Relaxed surfaces of ZrEr10CoNi7Bi11 (P1)

Miller indices refer to the conventional cell with roughly a = 11.8 Å, b = 6.3 Å, c = 10.0 Å, alpha = 90.0°, beta = 104.8°, gamma = 74.5°. A slab's termination, or an adsorbate's site, needn't be the most stable one. Unless it was free, the lattice is the bulk crystal's, which may come from another functional.

A (001) slab (11 Bi, 1 Co, 10 Er, 7 Ni and 1 Zr atoms), relaxed in RPBE with the first 16 atoms held:
30
Lattice="6.4649 0 0 -3.2325 11.6729 0 0 0 26.0586" pbc="T T F"
Ni 3.157 4.511 10.883
Bi 1.598 6.743 11.244
Er -1.61 6.792 11.199
Ni 3.183 9.017 11.698
Bi 1.598 11.285 12.135
Er -1.637 11.273 12.156
Ni -0.003 1.905 12.609
Bi 4.821 4.075 13.049
Zr 1.624 4.071 13.084
Ni -0.004 6.251 13.474
Bi -1.637 8.546 13.946
Er 1.593 8.558 13.922
Ni -0.057 10.812 14.376
Bi 1.59 1.409 14.841
Er 4.828 1.385 14.874
Co 3.086 3.664 15.132
Bi 4.577 0.451 7.544
Er 1.37 0.409 7.998
Bi -1.665 9.368 9.383
Er 1.564 9.529 9.473
Ni 3.171 0.046 9.964
Er 4.8 2.255 10.256
Bi 1.561 2.426 10.311
Bi 1.545 5.74 15.791
Er 4.775 5.9 15.808
Ni 3.158 8.122 16.117
Er -1.672 10.301 16.611
Bi 1.558 10.477 16.692
Er 1.352 7.769 18.086
Bi -1.905 7.709 18.536

A (001) slab (11 Bi, 1 Co, 10 Er, 7 Ni and 1 Zr atoms), relaxed in RPBE with the first 22 atoms held:
30
Lattice="6.4649 0 0 -3.2325 11.6729 0 0 0 26.0586" pbc="T T F"
Bi 4.577 0.451 6.294
Er 1.37 0.409 6.748
Bi -1.665 9.368 8.133
Er 1.564 9.529 8.223
Ni 3.171 0.046 8.714
Er 4.8 2.255 9.006
Bi 1.561 2.426 9.061
Ni 3.157 4.511 9.633
Er -1.61 6.792 9.949
Bi 1.598 6.743 9.994
Ni 3.183 9.017 10.448
Er -1.637 11.273 10.906
Bi 1.598 11.285 10.885
Ni -0.003 1.905 11.359
Zr 1.624 4.071 11.834
Bi 4.821 4.075 11.799
Ni -0.004 6.251 12.224
Bi -1.637 8.546 12.696
Er 1.593 8.558 12.672
Ni -0.057 10.812 13.126
Bi 1.59 1.409 13.591
Er 4.828 1.385 13.624
Co 3.053 3.682 13.726
Bi 1.54 5.736 14.535
Er 4.769 5.914 14.538
Ni 3.158 8.122 14.863
Er -1.673 10.303 15.361
Bi 1.557 10.479 15.445
Er 1.348 7.762 16.828
Bi -1.907 7.703 17.28

A (001) slab (11 Bi, 1 Co, 10 Er, 7 Ni and 1 Zr atoms), relaxed in RPBE with the first 22 atoms held:
30
Lattice="6.4649 0 0 -3.2325 11.6729 0 0 0 26.0586" pbc="T T F"
Bi -1.905 7.709 6.273
Er 1.352 7.769 6.722
Bi 1.558 10.477 8.116
Er -1.672 10.301 8.198
Ni 3.158 8.122 8.692
Bi 1.545 5.74 9.018
Er 4.775 5.9 9.001
Co 3.086 3.664 9.676
Er 4.828 1.385 9.935
Bi 1.59 1.409 9.968
Ni -0.057 10.812 10.433
Bi -1.637 8.546 10.863
Er 1.593 8.558 10.887
Ni -0.004 6.251 11.334
Zr 1.624 4.071 11.724
Bi 4.821 4.075 11.76
Ni -0.003 1.905 12.2
Er -1.637 11.273 12.652
Bi 1.598 11.285 12.674
Ni 3.183 9.017 13.111
Bi 1.598 6.743 13.565
Er -1.61 6.792 13.609
Ni 3.141 4.506 13.797
Er 4.8 2.251 14.535
Bi 1.563 2.43 14.494
Ni 3.174 0.049 14.842
Er 1.568 9.531 15.337
Bi -1.662 9.368 15.427
Er 1.377 0.412 16.81
Bi 4.587 0.46 17.257

A (001) slab with C added as an adsorbate (11 Bi, 1 C, 1 Co, 10 Er, 7 Ni and 1 Zr atoms), relaxed in RPBE with the first 22 atoms held:
31
Lattice="6.4649 0 0 3.2324 11.6729 0 0 0 26.0586" pbc="T T F"
Bi 4.577 0.451 6.294
Er 1.37 0.409 6.748
Bi 4.799 9.368 8.133
Er 8.029 9.529 8.223
Ni 3.171 0.046 8.714
Er 4.8 2.255 9.006
Bi 1.561 2.426 9.061
Ni 3.157 4.511 9.633
Er 4.855 6.792 9.949
Bi 8.063 6.743 9.994
Ni 3.183 9.017 10.448
Er 4.828 11.273 10.906
Bi 8.063 11.285 10.885
Ni 6.462 1.905 11.359
Zr 1.624 4.071 11.834
Bi 4.821 4.075 11.799
Ni 6.461 6.251 12.224
Bi 4.828 8.546 12.696
Er 8.058 8.558 12.672
Ni 6.408 10.812 13.126
Bi 1.59 1.409 13.591
Er 4.828 1.385 13.624
Co 3.27 3.557 13.989
Bi 1.661 5.714 14.489
Er 4.966 5.881 14.735
Ni 3.188 8.093 14.883
C 4.537 3.624 15.074
Er 4.812 10.308 15.356
Bi 8.053 10.444 15.42
Er 7.892 7.735 16.833
Bi 4.62 7.794 17.332

A (001) slab with C added as an adsorbate (11 Bi, 1 C, 1 Co, 10 Er, 7 Ni and 1 Zr atoms), relaxed in RPBE with the first 22 atoms held:
31
Lattice="6.4649 0 0 3.2324 11.6729 0 0 0 26.0586" pbc="T T F"
Bi 4.56 7.709 6.273
Er 7.817 7.769 6.722
Bi 8.023 10.477 8.116
Er 4.793 10.301 8.198
Ni 3.158 8.122 8.692
Bi 8.01 5.74 9.018
Er 4.775 5.9 9.001
Co 3.086 3.664 9.676
Er 4.828 1.385 9.935
Bi 1.59 1.409 9.968
Ni 6.408 10.812 10.433
Bi 4.828 8.546 10.863
Er 8.058 8.558 10.887
Ni 6.461 6.251 11.334
Zr 1.624 4.071 11.724
Bi 4.821 4.075 11.76
Ni 6.462 1.905 12.2
Er 4.828 11.273 12.652
Bi 8.063 11.285 12.674
Ni 3.183 9.017 13.111
Bi 8.063 6.743 13.565
Er 4.855 6.792 13.609
Ni 2.9 4.516 14.02
C 4.672 4.561 14.226
Bi 1.522 2.334 14.473
Er 4.849 2.275 14.642
Ni 3.146 0.016 14.877
Er 8.022 9.524 15.342
Bi 4.794 9.371 15.436
Er 1.357 0.385 16.848
Bi 4.563 0.395 17.314
